Relaxed surfaces of CoCuPt2 (R-3m)

Miller indices refer to the conventional cell with roughly a = 2.7 Å, c = 25.4 Å. A slab's termination, or an adsorbate's site, needn't be the most stable one. Unless it was free, the lattice is the bulk crystal's, which may come from another functional.

A (0001) slab (2 Co, 2 Cu and 4 Pt atoms, net moment 4.9 μB), relaxed in r2SCAN with the first 4 atoms held:
8
Lattice="2.7078 0 0 -1.3539 2.345 0 0 0 29.1294" pbc="T T F"
Co 1.354 0.782 11.376
Pt 0 0 13.487
Cu 0 1.563 15.643
Pt 1.354 0.782 17.798
Cu 0 0 7.114
Pt 0 1.563 9.266
Co 0 0 19.925
Pt 0 1.563 22.005

A (10-14) slab (5 Co, 5 Cu and 10 Pt atoms, net moment 12.8 μB), relaxed in r2SCAN:
20
Lattice="2.7078 0 0 0 9.0874 0 0 0 23.0428" pbc="T T F"
Pt 0 1.376 7.1
Cu 1.354 3.743 7.126
Pt 0 6.01 7.143
Co 1.354 8.27 7.198
Co 0 0.011 9.312
Pt 1.354 2.253 9.302
Cu 0 4.542 9.311
Pt 1.354 6.837 9.346
Co 1.354 0.807 11.521
Pt 0 3.053 11.504
Cu 1.354 5.351 11.521
Pt 0 7.649 11.539
Co 0 1.603 13.731
Pt 1.354 3.864 13.697
Cu 0 6.159 13.732
Pt 1.354 8.448 13.741
Co 1.354 2.431 15.845
Pt 0 0.237 15.943
Pt 0 4.691 15.9
Cu 1.354 6.958 15.916
